Computed properties of Sc6AlGaN2 (Fm-3m)

This crystal was built from Sc3GaN (Pm-3m; itself a constructed crystal) by replacing 50% of the Ga by Al in an ordered pattern.

Structure relaxed by r2SCAN in our DFT code. Relaxed separately: the hybrid HSE06 (our DFT code), PBEsol (our DFT code) and the hybrid HISS+SOC (our DFT code).

Computing times, on virtual CPUs of a shared AMD EPYC server
Method | k-points | One run
r2SCAN (our DFT code) | 7×7×7 | 32 s on 1 CPU
r2SCAN (VASP) | 7×7×7 | not given
PBEsol (our DFT code) | 7×7×7 | 16 s on 1 CPU
MS1 (VASP) | 7×7×7 | not given
rSCAN (GPAW) | 7×7×7 | not given
HISS+SOC (our DFT code) | 7×7×7 | 4 min on 16 CPUs
HSE06 (our DFT code) | 7×7×7 | 38 s on 8 CPUs
One run is the wall time to compute the 10-atom cell from scratch, at fixed geometry with those k-points, plus any analysis of its bands, orbitals and charges, which differs between methods.

HSE06 tends to make a metal's bands too wide and its moments too large, so a GGA is often nearer to measurement. HISS+SOC tends to make a metal's bands too wide and its moments too large, so a GGA is often nearer to measurement. HISS is a doubly range-separated hybrid on PBE, with exact exchange only at middle range. The density of states is a broadened average over interpolated bands, and can be 20% or more from the value at the Fermi level itself. The k-mesh alone can make changes of about 3% in the density of states, so its trend here is hardly resolved.

The crystal is cubic (Fm-3m). Its primitive cell in extended XYZ format, in Å:
10
Lattice="4.3866 0 4.3866 0 4.3866 4.3866 -4.3866 0 4.3866" pbc="T T T"
N -2.193 2.193 6.58
N 2.193 2.193 6.58
Sc 0 2.193 2.193
Sc 0 2.193 6.58
Sc 2.193 0 2.193
Sc -2.193 0 2.193
Sc -2.193 2.193 4.387
Sc 2.193 2.193 4.387
Al 0 0 0
Ga 0 0 4.387

At 0 K, r2SCAN finds no imaginary vibration at the zone centre.

Property | r2SCAN | HSE06 | PBEsol | HISS+SOC
Formation energy (eV/atom) | −1.266 | −1.220 | −1.210 | n/a
Volume per atom (Å³) | 16.88 | 16.83 | 16.50 | 16.74
Bulk modulus (GPa) | n/a | 119 | 118 | n/a
Density of states within 0.4 eV of E_F (states/eV per atom) | 0.43 | 0.37 | 0.43 | 0.37
Shear modulus (GPa) | n/a | 97 | 93 | n/a
Debye temperature from elasticity (K) | n/a | 640 | 625 | n/a

It has no band gap in r2SCAN, and the states at the Fermi level are mainly Sc d. It has none in HISS+SOC or HSE06 either.